Relaxed surfaces of Cu6Zn3Al (P21/m)

Miller indices refer to the conventional cell with roughly a = 8.0 Å, b = 3.9 Å, c = 8.3 Å, beta = 94.0°. A slab's termination, or an adsorbate's site, needn't be the most stable one. Unless it was free, the lattice is the bulk crystal's, which may come from another functional.

A (112) slab with AlCu2Zn17 beyond the crystal's formula (8 Al, 44 Cu and 38 Zn atoms), relaxed in r2SCAN:
90
Lattice="8.7467 0 0 2.722 10.8807 0 0 0 25.5384" pbc="T T F"
Zn 7.399 8.703 7.095
Zn 3.02 8.684 7.183
Zn 5.282 10.033 7.192
Zn 9.651 10.047 7.217
Zn 9.558 7.419 7.4
Zn 5.201 7.442 7.506
Zn 7.377 6.088 7.618
Zn 2.953 6.134 7.731
Zn 5.163 4.88 7.979
Cu 9.527 4.95 8.152
Cu 2.964 3.679 8.404
Cu 7.318 3.653 8.403
Zn 5.141 2.369 8.479
Al 0.761 2.478 8.557
Cu 2.89 1.116 8.837
Cu 7.326 1.103 8.865
Zn 7.82 10.695 8.91
Al 3.488 10.644 8.99
Cu 5.739 9.326 9.523
Cu 10.129 9.365 9.541
Zn 7.941 8.047 9.642
Cu 3.566 8.041 9.666
Cu 5.744 6.751 9.937
Cu 10.117 6.755 9.897
Zn 7.934 5.394 10.164
Zn 3.535 5.454 10.211
Cu 5.718 4.126 10.444
Cu 1.346 4.128 10.491
Zn 3.528 2.814 10.696
Cu 7.899 2.804 10.695
Cu 1.323 1.521 10.933
Cu 5.705 1.508 10.905
Zn 3.556 0.227 11.203
Al 7.883 0.289 11.261
Cu 4.053 9.806 11.426
Cu 8.461 9.793 11.445
Al 10.713 8.376 11.738
Zn 6.296 8.447 11.78
Cu 4.121 7.13 11.997
Cu 8.495 7.147 11.992
Cu 1.928 5.847 12.266
Zn 6.303 5.824 12.262
Cu 4.095 4.527 12.52
Cu 8.47 4.51 12.495
Zn 6.306 3.184 12.732
Zn 1.901 3.27 12.806
Cu 4.113 1.927 13.018
Cu 8.484 1.944 13.044
Zn 1.905 0.63 13.277
Cu 6.28 0.607 13.273
Cu 6.809 10.204 13.541
Cu 11.181 10.188 13.546
Zn 4.634 8.887 13.758
Al 8.964 8.958 13.8
Cu 2.469 7.541 14.093
Cu 6.877 7.528 14.113
Zn 4.651 6.227 14.335
Al 9.072 6.164 14.277
Cu 2.503 4.946 14.633
Cu 6.885 4.933 14.606
Zn 4.68 3.64 14.843
Cu 9.055 3.649 14.843
Cu 6.861 2.326 15.048
Cu 2.49 2.328 15.095
Zn 4.673 1 15.327
Zn 0.274 1.059 15.375
Cu 5.186 10.584 15.602
Cu 9.56 10.579 15.642
Zn 2.989 9.288 15.896
Cu 7.363 9.293 15.873
Cu 5.191 8.008 16.015
Cu 9.548 7.969 15.997
Al 7.442 6.691 16.548
Zn 3.11 6.639 16.629
Cu 5.317 5.338 16.702
Cu 9.628 5.351 16.673
Al 7.447 3.976 16.982
Cu 0.89 2.8 17.135
Cu 5.244 2.775 17.135
Zn 3.066 4.084 17.059
Cu 7.428 1.504 17.387
Zn 3.044 1.574 17.56
Zn 5.255 0.32 17.808
Zn 0.831 0.366 17.921
Zn 5.728 9.892 18.033
Zn 10.119 9.916 18.139
Zn 5.648 7.302 18.346
Zn 10.026 7.287 18.321
Zn 3.531 8.631 18.443
Zn 7.91 8.65 18.355

A (112) slab with Al2Cu2Zn18 beyond the crystal's formula (8 Al, 38 Cu and 36 Zn atoms), relaxed in r2SCAN:
82
Lattice="8.7467 0 0 2.722 10.8807 0 0 0 24.5267" pbc="T T F"
Zn 8.968 8.369 7.196
Zn 4.604 8.395 7.281
Zn 2.469 9.7 7.26
Zn 6.814 9.724 7.301
Zn 2.414 7.1 7.442
Zn 6.785 7.093 7.433
Zn 4.607 5.767 7.609
Zn 8.932 5.761 7.739
Zn 6.77 4.484 7.977
Al 2.407 4.515 8.076
Cu 4.567 3.264 8.362
Cu 8.993 3.252 8.365
Al 2.424 1.861 8.464
Zn 6.78 1.961 8.475
Cu 0.202 0.718 8.882
Cu 4.567 0.708 8.904
Cu 5.103 10.254 9.049
Zn 9.471 10.298 9.006
Cu 2.995 8.891 9.538
Cu 7.378 8.931 9.548
Zn 9.574 7.617 9.694
Zn 5.187 7.657 9.734
Cu 2.994 6.336 9.941
Cu 7.382 6.35 9.92
Zn 5.184 5.047 10.189
Cu 9.568 5.024 10.192
Cu 2.98 3.731 10.443
Cu 7.359 3.746 10.405
Zn 5.193 2.417 10.685
Al 0.78 2.484 10.706
Cu 2.95 1.104 10.926
Cu 7.38 1.088 10.961
Al 3.572 10.624 11.185
Zn 7.914 10.693 11.228
Cu 5.727 9.385 11.485
Cu 10.112 9.39 11.501
Cu 3.56 8.05 11.82
Zn 7.935 8.049 11.799
Cu 10.116 6.739 11.988
Cu 5.74 6.758 12.031
Zn 7.944 5.405 12.232
Zn 3.525 5.475 12.294
Cu 1.353 4.141 12.538
Cu 5.729 4.123 12.496
Zn 3.534 2.832 12.728
Cu 7.909 2.831 12.707
Cu 1.357 1.49 13.025
Cu 5.742 1.495 13.042
Zn 3.554 0.188 13.298
Al 7.897 0.257 13.341
Cu 4.089 9.793 13.566
Cu 8.518 9.776 13.6
Al 10.689 8.397 13.821
Zn 6.276 8.464 13.842
Cu 4.109 7.134 14.122
Cu 8.489 7.15 14.084
Zn 6.285 5.833 14.337
Cu 1.9 5.856 14.335
Cu 4.086 4.531 14.607
Cu 8.474 4.545 14.586
Zn 6.282 3.223 14.792
Zn 1.895 3.263 14.833
Cu 4.09 1.95 14.979
Cu 8.473 1.99 14.989
Zn 1.997 0.582 15.521
Cu 6.366 0.626 15.478
Cu 6.902 10.173 15.623
Cu 11.267 10.162 15.645
Zn 4.689 8.92 16.052
Al 9.044 9.02 16.063
Cu 2.475 7.629 16.162
Cu 6.901 7.616 16.164
Zn 4.699 6.397 16.549
Al 9.061 6.366 16.45
Zn 2.536 5.12 16.787
Zn 6.862 5.114 16.918
Zn 4.684 3.788 17.093
Zn 9.054 3.78 17.085
Zn 4.655 1.157 17.226
Zn 6.864 2.486 17.246
Zn 9 1.181 17.266
Zn 2.5 2.512 17.331

A (112) slab with AlZn13 beyond the crystal's formula (8 Al, 42 Cu and 34 Zn atoms), relaxed in r2SCAN:
84
Lattice="8.7467 0 0 2.722 10.8807 0 0 0 25.0443" pbc="T T F"
Zn 2.925 6.051 7.332
Zn 9.427 7.404 7.338
Zn 2.85 8.581 7.269
Zn 7.266 6.074 7.474
Zn 5.118 7.433 7.5
Zn 5.121 4.806 7.695
Zn 9.476 4.849 7.696
Cu 2.932 3.645 8.13
Cu 7.314 3.593 8.177
Zn 5.142 2.301 8.26
Al 0.769 2.364 8.329
Cu 2.939 1.092 8.623
Cu 7.355 1.068 8.67
Zn 7.87 10.654 8.717
Al 3.545 10.601 8.804
Cu 5.688 9.378 9.101
Cu 10.058 9.371 9.075
Zn 7.857 8.08 9.239
Cu 3.601 8.02 9.567
Cu 10.106 6.73 9.715
Cu 5.772 6.701 9.763
Zn 7.948 5.386 9.956
Zn 3.535 5.483 9.953
Cu 1.347 4.128 10.219
Cu 5.726 4.115 10.161
Zn 3.532 2.83 10.444
Cu 7.917 2.802 10.475
Cu 1.324 1.516 10.716
Cu 5.72 1.514 10.707
Zn 3.551 0.214 10.911
Al 7.884 0.247 10.993
Cu 4.067 9.811 11.247
Cu 8.481 9.752 11.166
Zn 6.261 8.47 11.439
Al 10.695 8.4 11.464
Cu 8.468 7.176 11.73
Cu 4.116 7.138 11.852
Zn 6.297 5.809 12.022
Cu 1.914 5.86 12.029
Cu 4.1 4.534 12.271
Cu 8.489 4.525 12.258
Zn 6.308 3.192 12.49
Zn 1.899 3.261 12.554
Cu 4.107 1.92 12.774
Cu 8.466 1.929 12.787
Zn 1.911 0.645 13.022
Cu 6.293 0.594 13.015
Cu 6.814 10.196 13.192
Cu 11.209 10.158 13.315
Zn 4.669 8.864 13.605
Al 8.982 8.935 13.58
Cu 6.863 7.524 13.797
Cu 2.449 7.583 13.878
Zn 4.657 6.24 14.133
Al 9.071 6.206 14.052
Cu 2.488 4.94 14.337
Cu 6.883 4.938 14.329
Zn 4.676 3.624 14.6
Cu 9.037 3.652 14.57
Cu 6.861 2.326 14.826
Cu 2.481 2.339 14.883
Zn 4.673 0.971 15.092
Zn 9.006 1.068 15.088
Cu 5.158 10.633 15.281
Cu 9.571 10.605 15.329
Cu 7.329 9.314 15.477
Zn 3.073 9.255 15.806
Cu 5.242 7.957 15.944
Cu 9.619 7.963 15.969
Al 7.385 6.733 16.24
Zn 3.06 6.68 16.328
Cu 5.269 5.362 16.421
Cu 9.599 5.386 16.374
Al 7.439 4.09 16.715
Zn 3.066 4.152 16.784
Cu 5.275 2.808 16.914
Cu 0.893 2.861 16.867
Zn 3.087 1.648 17.349
Zn 7.479 1.605 17.349
Zn 5.811 9.902 17.544
Zn 0.942 0.38 17.57
Zn 5.283 0.403 17.712
Zn 10.249 9.93 17.706
Zn 8.08 8.754 17.775

A (112) slab with AlCu2Zn11 beyond the crystal's formula (8 Al, 44 Cu and 32 Zn atoms), relaxed in r2SCAN:
84
Lattice="8.7467 0 0 2.722 10.8807 0 0 0 25.0443" pbc="T T F"
Zn 2.891 6.016 7.331
Zn 2.855 8.564 7.272
Zn 9.439 7.362 7.351
Zn 7.292 6.036 7.47
Zn 5.122 7.408 7.5
Zn 5.123 4.803 7.681
Cu 9.478 4.894 7.913
Cu 2.948 3.646 8.154
Cu 7.305 3.589 8.185
Zn 5.145 2.3 8.261
Al 0.772 2.424 8.318
Cu 2.936 1.099 8.627
Cu 7.366 1.072 8.668
Zn 7.873 10.654 8.707
Al 3.544 10.621 8.795
Cu 5.688 9.378 9.082
Cu 10.063 9.376 9.077
Zn 7.858 8.086 9.238
Cu 3.606 8.032 9.567
Cu 10.112 6.736 9.714
Cu 5.77 6.707 9.769
Zn 7.952 5.379 9.95
Zn 3.536 5.489 9.945
Cu 1.363 4.12 10.242
Cu 5.718 4.119 10.159
Zn 3.541 2.818 10.459
Cu 7.915 2.802 10.475
Cu 1.326 1.516 10.711
Cu 5.723 1.508 10.701
Zn 3.554 0.208 10.909
Al 7.89 0.248 10.995
Cu 4.069 9.814 11.246
Cu 8.484 9.755 11.171
Zn 6.264 8.473 11.439
Al 10.696 8.401 11.464
Cu 8.47 7.176 11.72
Cu 4.119 7.14 11.848
Zn 6.302 5.809 12.022
Cu 1.914 5.861 12.032
Cu 4.097 4.541 12.26
Cu 8.49 4.522 12.26
Zn 6.302 3.195 12.482
Zn 1.905 3.259 12.562
Cu 4.111 1.913 12.785
Cu 8.464 1.931 12.784
Zn 1.906 0.645 13.022
Cu 6.293 0.593 13.013
Cu 6.811 10.195 13.196
Cu 11.207 10.159 13.325
Zn 4.666 8.861 13.605
Al 8.98 8.934 13.58
Cu 6.861 7.52 13.798
Cu 2.446 7.579 13.874
Al 9.065 6.206 14.049
Zn 4.654 6.246 14.135
Cu 2.485 4.945 14.343
Cu 6.882 4.938 14.333
Zn 4.667 3.635 14.585
Cu 9.04 3.652 14.569
Cu 6.845 2.333 14.803
Cu 2.489 2.334 14.886
Zn 4.671 0.965 15.099
Zn 9.003 1.075 15.095
Cu 5.16 10.627 15.275
Cu 9.565 10.598 15.33
Cu 7.324 9.302 15.478
Zn 3.072 9.249 15.807
Cu 5.242 7.957 15.962
Cu 9.613 7.958 15.967
Al 7.385 6.713 16.249
Zn 3.057 6.681 16.337
Cu 5.272 5.355 16.417
Cu 9.589 5.382 16.376
Al 7.435 4.03 16.727
Zn 3.063 4.154 16.783
Cu 5.26 2.808 16.89
Cu 0.903 2.865 16.86
Cu 7.476 1.559 17.131
Zn 3.084 1.651 17.363
Zn 5.808 9.927 17.545
Zn 0.916 0.418 17.575
Zn 5.316 0.438 17.713
Zn 10.238 9.973 17.693
Zn 8.075 8.771 17.773

A (112) slab with AlZn15 beyond the crystal's formula (8 Al, 42 Cu and 36 Zn atoms), relaxed in r2SCAN:
86
Lattice="8.7467 0 0 2.722 10.8807 0 0 0 25.0443" pbc="T T F"
Zn 2.831 8.611 7.223
Zn 7.234 8.669 7.169
Zn 7.258 6.059 7.314
Zn 9.414 7.421 7.277
Zn 2.901 6.076 7.39
Zn 5.058 7.438 7.358
Zn 5.108 4.836 7.732
Zn 9.475 4.862 7.713
Cu 2.932 3.652 8.139
Cu 7.313 3.635 8.15
Zn 5.148 2.337 8.261
Al 0.771 2.376 8.335
Cu 2.939 1.109 8.635
Cu 7.354 1.093 8.647
Zn 7.882 10.678 8.716
Al 3.549 10.62 8.786
Cu 5.709 9.367 9.025
Cu 10.076 9.404 9.053
Cu 3.608 8.024 9.523
Zn 7.987 8.031 9.53
Cu 5.779 6.725 9.684
Cu 10.145 6.703 9.651
Zn 7.949 5.412 9.942
Zn 3.561 5.474 9.976
Cu 1.348 4.12 10.22
Cu 5.738 4.121 10.185
Zn 3.539 2.841 10.448
Cu 7.917 2.818 10.447
Cu 1.34 1.524 10.742
Cu 5.711 1.506 10.685
Zn 3.556 0.191 10.912
Al 7.891 0.276 10.96
Cu 4.079 9.811 11.2
Cu 8.503 9.796 11.237
Al 10.676 8.396 11.406
Zn 6.254 8.466 11.446
Cu 4.105 7.148 11.825
Cu 8.489 7.159 11.836
Cu 1.909 5.845 12.006
Zn 6.285 5.837 11.996
Cu 4.105 4.542 12.295
Cu 8.478 4.516 12.26
Zn 6.306 3.181 12.482
Zn 1.902 3.273 12.563
Cu 4.103 1.911 12.749
Cu 8.476 1.937 12.784
Zn 1.923 0.617 13.049
Cu 6.299 0.609 13.039
Cu 6.825 10.186 13.219
Cu 11.187 10.176 13.208
Zn 4.676 8.869 13.599
Al 9 8.939 13.638
Cu 2.427 7.538 13.808
Cu 6.851 7.523 13.844
Al 9.063 6.178 14.084
Zn 4.652 6.263 14.132
Cu 6.868 4.929 14.302
Cu 2.497 4.948 14.36
Zn 4.669 3.613 14.596
Cu 9.038 3.636 14.598
Cu 6.86 2.334 14.824
Cu 2.47 2.332 14.859
Zn 4.647 0.98 15.068
Zn 9.005 1.042 15.103
Cu 5.151 10.61 15.36
Cu 9.532 10.632 15.393
Zn 2.943 9.303 15.515
Cu 7.322 9.311 15.521
Cu 9.601 7.931 15.991
Cu 5.221 7.967 16.019
Zn 3.048 6.657 16.329
Al 7.381 6.714 16.258
Cu 5.269 5.345 16.41
Cu 9.601 5.361 16.398
Al 7.437 4.077 16.71
Zn 3.06 4.117 16.784
Cu 0.895 2.819 16.894
Cu 5.275 2.801 16.905
Zn 3.1 1.618 17.313
Zn 7.48 1.592 17.331
Zn 0.95 0.394 17.73
Zn 5.307 0.377 17.654
Zn 5.871 9.896 17.686
Zn 8.099 8.723 17.821
Zn 10.262 9.913 17.767
Zn 3.696 8.665 17.876

A (112) slab with AlCu4Zn9 beyond the crystal's formula (8 Al, 46 Cu and 30 Zn atoms), relaxed in r2SCAN:
84
Lattice="8.7467 0 0 2.722 10.8807 0 0 0 25.0443" pbc="T T F"
Zn 2.858 8.583 7.242
Zn 9.432 7.389 7.348
Zn 5.144 7.425 7.475
Cu 2.934 6.16 7.648
Zn 5.14 4.862 7.696
Zn 9.504 4.884 7.699
Cu 7.287 6.129 7.737
Cu 7.334 3.617 8.175
Cu 2.955 3.672 8.162
Zn 5.156 2.331 8.255
Al 0.789 2.386 8.317
Cu 2.955 1.103 8.632
Cu 7.371 1.084 8.656
Zn 7.881 10.667 8.711
Al 3.556 10.615 8.79
Cu 5.695 9.384 9.096
Cu 10.066 9.393 9.075
Zn 7.864 8.1 9.247
Cu 3.586 8.032 9.54
Cu 10.104 6.731 9.713
Cu 5.765 6.718 9.756
Zn 7.953 5.377 9.979
Zn 3.534 5.471 9.967
Cu 1.354 4.118 10.238
Cu 5.735 4.117 10.158
Zn 3.549 2.821 10.462
Cu 7.924 2.8 10.464
Cu 1.338 1.518 10.709
Cu 5.728 1.511 10.691
Zn 3.562 0.208 10.923
Al 7.893 0.251 10.989
Cu 4.069 9.807 11.235
Cu 8.485 9.758 11.174
Zn 6.274 8.474 11.448
Al 10.696 8.402 11.461
Cu 8.48 7.174 11.728
Cu 4.122 7.141 11.824
Zn 6.303 5.818 12.023
Cu 1.919 5.859 12.039
Cu 4.1 4.542 12.261
Cu 8.488 4.517 12.269
Zn 6.3 3.195 12.478
Zn 1.908 3.259 12.566
Cu 4.108 1.912 12.784
Cu 8.466 1.937 12.775
Zn 1.905 0.636 13.022
Cu 6.289 0.595 13.005
Cu 6.808 10.194 13.22
Cu 11.197 10.161 13.317
Zn 4.656 8.861 13.597
Al 8.981 8.932 13.583
Cu 6.86 7.528 13.81
Cu 2.445 7.577 13.87
Zn 4.646 6.246 14.121
Al 9.061 6.203 14.055
Cu 6.87 4.936 14.336
Cu 2.479 4.943 14.353
Zn 4.658 3.632 14.582
Cu 9.03 3.653 14.581
Cu 6.854 2.336 14.807
Cu 2.473 2.337 14.887
Zn 4.674 0.983 15.077
Zn 9.002 1.077 15.065
Cu 5.165 10.616 15.289
Cu 9.572 10.604 15.331
Cu 7.344 9.302 15.505
Zn 3.066 9.235 15.797
Cu 5.235 7.951 15.948
Cu 9.61 7.942 15.97
Zn 3.049 6.668 16.334
Al 7.374 6.719 16.254
Cu 5.253 5.351 16.412
Cu 9.584 5.37 16.388
Al 7.419 4.067 16.728
Zn 3.052 4.123 16.789
Cu 0.874 2.837 16.869
Cu 5.253 2.782 16.882
Cu 0.921 0.325 17.307
Zn 3.068 1.592 17.348
Zn 7.45 1.57 17.345
Cu 5.273 0.294 17.396
Zn 5.786 9.91 17.569
Zn 10.245 9.946 17.696
Zn 8.072 8.752 17.803

A (112) slab with AlCu4Zn9 beyond the crystal's formula (8 Al, 46 Cu and 30 Zn atoms), relaxed in r2SCAN:
84
Lattice="8.7467 0 0 2.722 10.8807 0 0 0 25.0443" pbc="T T F"
Zn 2.893 6 7.301
Zn 9.399 7.317 7.338
Zn 2.825 8.535 7.266
Zn 5.132 7.407 7.492
Zn 5.162 4.826 7.67
Cu 7.268 6.108 7.753
Cu 9.479 4.89 7.943
Cu 7.319 3.601 8.183
Cu 2.966 3.653 8.158
Zn 5.154 2.313 8.263
Al 0.789 2.424 8.316
Cu 2.942 1.096 8.635
Cu 7.375 1.079 8.665
Zn 7.878 10.66 8.711
Al 3.547 10.614 8.782
Cu 5.691 9.38 9.087
Cu 10.067 9.387 9.082
Zn 7.864 8.098 9.24
Cu 3.593 8.04 9.556
Cu 10.109 6.742 9.703
Cu 5.76 6.717 9.768
Zn 3.524 5.49 9.933
Zn 7.964 5.368 9.98
Cu 5.715 4.126 10.148
Cu 1.372 4.106 10.262
Zn 3.548 2.816 10.462
Cu 7.917 2.802 10.468
Cu 1.332 1.511 10.71
Cu 5.728 1.507 10.697
Zn 3.56 0.207 10.921
Al 7.893 0.247 10.992
Cu 4.071 9.813 11.241
Cu 8.486 9.754 11.173
Zn 6.27 8.474 11.445
Al 10.694 8.399 11.461
Cu 8.472 7.175 11.723
Cu 4.118 7.141 11.833
Zn 6.303 5.812 12.02
Cu 1.914 5.862 12.032
Cu 4.092 4.546 12.25
Cu 8.491 4.515 12.274
Zn 6.294 3.201 12.47
Zn 1.914 3.253 12.575
Cu 4.116 1.908 12.794
Cu 8.463 1.938 12.771
Zn 1.905 0.641 13.024
Cu 6.294 0.592 13.013
Cu 6.812 10.193 13.211
Cu 11.205 10.16 13.321
Zn 4.66 8.861 13.599
Al 8.983 8.936 13.583
Cu 6.859 7.522 13.804
Cu 2.444 7.58 13.871
Zn 4.647 6.247 14.123
Al 9.062 6.206 14.052
Cu 2.48 4.946 14.347
Cu 6.876 4.943 14.335
Zn 4.659 3.638 14.582
Cu 9.037 3.652 14.577
Cu 6.835 2.348 14.782
Cu 2.492 2.327 14.897
Zn 4.683 0.963 15.112
Zn 8.99 1.086 15.064
Cu 5.17 10.617 15.277
Cu 9.568 10.593 15.341
Cu 7.337 9.295 15.489
Zn 3.066 9.236 15.804
Cu 9.609 7.948 15.963
Cu 5.239 7.955 15.957
Zn 3.052 6.674 16.333
Al 7.383 6.72 16.262
Cu 5.265 5.358 16.41
Cu 9.58 5.375 16.379
Al 7.419 4.029 16.728
Zn 3.054 4.141 16.782
Cu 5.242 2.801 16.886
Cu 0.889 2.853 16.862
Cu 7.475 1.564 17.101
Cu 0.94 0.346 17.291
Zn 3.045 1.628 17.375
Zn 5.798 9.927 17.552
Zn 5.315 0.454 17.743
Zn 10.278 10.018 17.707
Zn 8.105 8.8 17.779

A (112) slab with Al2Cu2Zn16 beyond the crystal's formula (8 Al, 38 Cu and 34 Zn atoms), relaxed in r2SCAN:
80
Lattice="8.7467 0 0 2.722 10.8807 0 0 0 24.5267" pbc="T T F"
Zn 8.914 8.406 7.324
Zn 2.424 9.682 7.255
Zn 2.391 7.092 7.427
Zn 4.609 8.398 7.467
Zn 4.6 5.756 7.564
Zn 6.759 7.088 7.585
Zn 8.918 5.752 7.736
Zn 6.768 4.464 7.972
Al 2.411 4.519 8.085
Cu 4.566 3.233 8.36
Cu 8.993 3.254 8.36
Al 2.435 1.854 8.475
Zn 6.792 1.952 8.469
Cu 0.223 0.697 8.851
Cu 4.58 0.699 8.908
Zn 9.486 10.303 9.041
Cu 5.126 10.265 9.127
Cu 7.314 8.986 9.276
Cu 3.003 8.888 9.535
Zn 9.572 7.615 9.728
Zn 5.223 7.657 9.826
Cu 3 6.353 9.928
Cu 7.401 6.307 9.988
Zn 5.181 5.051 10.132
Cu 9.585 5.022 10.196
Cu 7.367 3.742 10.414
Cu 2.993 3.714 10.454
Zn 5.202 2.415 10.692
Al 0.78 2.475 10.688
Cu 2.969 1.125 10.962
Cu 7.381 1.084 10.955
Al 3.565 10.627 11.188
Zn 7.904 10.651 11.178
Cu 5.741 9.412 11.512
Cu 10.123 9.384 11.512
Zn 7.9 8.068 11.718
Cu 3.561 8.06 11.828
Cu 10.098 6.755 12.006
Cu 5.742 6.729 12.08
Zn 7.963 5.393 12.273
Zn 3.506 5.487 12.254
Cu 5.727 4.152 12.447
Cu 1.371 4.125 12.521
Cu 7.908 2.82 12.699
Zn 3.568 2.813 12.809
Cu 1.346 1.497 13.015
Cu 5.727 1.468 13.015
Zn 3.564 0.23 13.349
Al 7.904 0.253 13.339
Cu 4.088 9.797 13.572
Cu 8.5 9.756 13.565
Al 10.688 8.406 13.839
Zn 6.266 8.466 13.834
Cu 4.101 7.138 14.113
Cu 8.476 7.166 14.073
Cu 1.884 5.858 14.331
Zn 6.288 5.83 14.395
Cu 4.068 4.574 14.539
Cu 8.468 4.527 14.599
Zn 6.246 3.223 14.701
Zn 1.897 3.266 14.799
Cu 8.466 1.992 14.991
Cu 4.155 1.894 15.251
Cu 6.343 0.615 15.4
Zn 1.983 0.578 15.485
Cu 6.889 10.182 15.618
Cu 11.245 10.184 15.676
Zn 4.676 8.928 16.057
Al 9.034 9.027 16.052
Cu 2.475 7.627 16.166
Cu 6.903 7.647 16.166
Al 9.057 6.362 16.442
Zn 4.7 6.417 16.555
Zn 2.551 5.129 16.79
Zn 4.709 3.792 16.942
Zn 6.869 5.125 16.962
Zn 6.86 2.483 17.059
Zn 9.077 3.789 17.1
Zn 2.555 2.474 17.202
Zn 9.044 1.199 17.272

A (112) slab with Cu14Zn12 beyond the crystal's formula (6 Al, 50 Cu and 30 Zn atoms), relaxed in r2SCAN:
86
Lattice="8.7467 0 0 2.722 10.8807 0 0 0 24.9952" pbc="T T F"
Zn 8.444 6.609 7.206
Zn 3.981 6.614 7.257
Zn 4.019 3.996 7.398
Zn 8.379 4.029 7.389
Cu 1.808 5.302 7.419
Cu 6.173 5.323 7.449
Cu 1.835 2.824 7.908
Cu 6.206 2.816 7.904
Zn 8.409 1.49 7.959
Cu 4.03 1.544 8.16
Cu 1.817 0.244 8.398
Cu 6.216 0.261 8.4
Zn 11.118 9.781 8.444
Zn 6.736 9.894 8.512
Cu 8.913 8.556 8.819
Cu 4.523 8.564 8.858
Cu 2.344 7.247 9.026
Zn 6.721 7.307 8.974
Cu 4.635 5.944 9.505
Cu 8.979 5.904 9.487
Zn 6.818 4.602 9.692
Al 2.417 4.676 9.699
Cu 4.596 3.335 9.903
Cu 8.999 3.304 9.929
Al 2.468 1.922 10.139
Zn 6.807 1.977 10.17
Cu 0.259 0.7 10.44
Cu 4.635 0.667 10.445
Cu 5.166 10.249 10.688
Zn 9.551 10.229 10.674
Cu 2.976 8.942 10.876
Cu 7.343 8.951 10.903
Zn 9.58 7.627 11.178
Zn 5.167 7.698 11.232
Cu 7.361 6.357 11.426
Cu 2.991 6.366 11.458
Zn 5.188 5.039 11.78
Cu 9.571 5.024 11.763
Cu 2.996 3.719 11.973
Cu 7.371 3.724 11.982
Zn 5.2 2.425 12.25
Al 0.789 2.495 12.296
Cu 2.981 1.113 12.486
Cu 7.396 1.1 12.509
Al 3.563 10.599 12.699
Zn 7.899 10.669 12.745
Cu 5.728 9.37 13.013
Cu 10.103 9.376 13.022
Cu 3.529 8.07 13.232
Zn 7.911 8.055 13.215
Cu 10.108 6.729 13.538
Cu 5.738 6.737 13.569
Zn 7.933 5.396 13.763
Zn 3.519 5.467 13.817
Cu 5.756 4.143 14.092
Cu 1.376 4.152 14.119
Cu 7.933 2.845 14.307
Zn 3.548 2.865 14.321
Cu 1.371 1.513 14.555
Cu 5.742 1.546 14.55
Zn 3.57 0.237 14.826
Al 7.909 0.292 14.856
Cu 4.1 9.79 15.067
Cu 8.503 9.759 15.092
Al 10.682 8.418 15.297
Zn 6.281 8.492 15.303
Cu 4.12 7.19 15.508
Cu 8.464 7.151 15.49
Cu 2.008 5.848 15.969
Zn 6.378 5.787 16.021
Cu 8.576 4.531 16.138
Cu 4.187 4.538 16.177
Zn 6.363 3.2 16.483
Cu 4.161 1.952 16.595
Cu 8.56 1.969 16.597
Zn 1.981 3.314 16.551
Cu 6.347 0.67 16.835
Zn 1.968 0.724 17.036
Cu 6.894 10.278 17.091
Cu 11.264 10.27 17.087
Cu 6.926 7.771 17.546
Cu 2.545 7.792 17.576
Zn 4.72 9.065 17.606
Zn 9.08 9.098 17.597
Zn 9.118 6.48 17.738
Zn 4.655 6.485 17.789

A (112) slab (10 Al, 60 Cu and 30 Zn atoms), relaxed in r2SCAN:
100
Lattice="8.7467 0 0 2.722 10.8807 0 0 0 27.055" pbc="T T F"
Zn 6.73 9.622 7.266
Zn 6.734 7.044 7.38
Cu 4.555 8.341 7.486
Cu 8.864 8.284 7.546
Cu 2.365 7.104 7.735
Cu 8.93 5.822 7.929
Cu 4.575 5.857 7.896
Zn 6.773 4.532 7.964
Al 2.405 4.607 8.049
Al 2.457 1.898 8.412
Zn 6.805 1.976 8.434
Cu 4.571 3.284 8.365
Cu 9.011 3.279 8.353
Cu 0.258 0.743 8.841
Cu 4.616 0.681 8.808
Zn 9.562 10.291 8.928
Cu 5.135 10.281 9.053
Cu 2.94 8.992 9.272
Cu 7.403 8.956 9.526
Zn 9.611 7.594 9.739
Zn 5.157 7.676 9.718
Cu 7.356 6.351 9.902
Cu 3.009 6.285 9.984
Zn 5.19 5.019 10.179
Cu 9.561 5.002 10.198
Cu 2.983 3.702 10.439
Cu 7.365 3.725 10.382
Zn 5.201 2.395 10.664
Al 0.794 2.478 10.678
Cu 2.976 1.111 10.882
Cu 7.399 1.092 10.911
Al 3.566 10.596 11.099
Zn 7.926 10.699 11.195
Cu 5.739 9.384 11.452
Cu 10.104 9.399 11.456
Cu 3.516 8.07 11.689
Zn 7.939 8.04 11.779
Cu 10.119 6.702 12.014
Cu 5.716 6.755 11.985
Zn 7.935 5.406 12.205
Zn 3.534 5.449 12.286
Cu 1.363 4.127 12.535
Cu 5.743 4.12 12.48
Cu 7.917 2.816 12.707
Zn 3.55 2.815 12.763
Cu 1.344 1.505 12.958
Cu 5.742 1.51 13.021
Zn 3.564 0.206 13.263
Al 7.902 0.266 13.294
Cu 4.068 9.773 13.482
Cu 8.492 9.775 13.573
Al 10.683 8.401 13.761
Zn 6.274 8.462 13.792
Cu 4.096 7.158 14.034
Cu 8.494 7.163 14.097
Cu 1.921 5.851 14.348
Zn 6.288 5.852 14.292
Cu 8.475 4.541 14.52
Cu 4.095 4.547 14.575
Zn 6.305 3.218 14.769
Zn 1.903 3.261 14.85
Cu 8.466 1.965 15.041
Cu 4.122 1.912 15.07
Zn 1.9 0.627 15.276
Cu 6.323 0.597 15.366
Cu 11.203 10.149 15.599
Cu 6.821 10.164 15.603
Zn 4.635 8.849 15.86
Al 8.994 8.952 15.956
Cu 2.439 7.575 16.144
Cu 6.862 7.556 16.173
Al 9.044 6.19 16.377
Zn 4.638 6.272 16.391
Cu 6.855 4.966 16.616
Cu 2.473 4.942 16.673
Zn 4.648 3.649 16.876
Cu 9.023 3.665 16.857
Cu 6.83 2.382 17.071
Cu 2.482 2.316 17.153
Zn 4.681 0.991 17.337
Zn 8.974 1.074 17.316
Cu 5.157 10.592 17.529
Cu 9.621 10.556 17.783
Cu 7.425 9.267 18.002
Zn 2.998 9.257 18.127
Cu 9.581 7.924 18.214
Cu 5.222 7.986 18.247
Zn 3.034 6.691 18.621
Al 7.381 6.77 18.643
Cu 5.267 5.384 18.69
Cu 9.574 5.388 18.702
Al 7.434 4.06 19.006
Cu 0.908 2.845 19.126
Zn 3.065 4.136 19.091
Cu 5.264 2.81 19.159
Cu 7.473 1.563 19.32
Cu 0.974 0.384 19.509
Cu 5.283 0.326 19.569
Zn 3.105 1.623 19.675
Zn 5.83 9.926 19.789
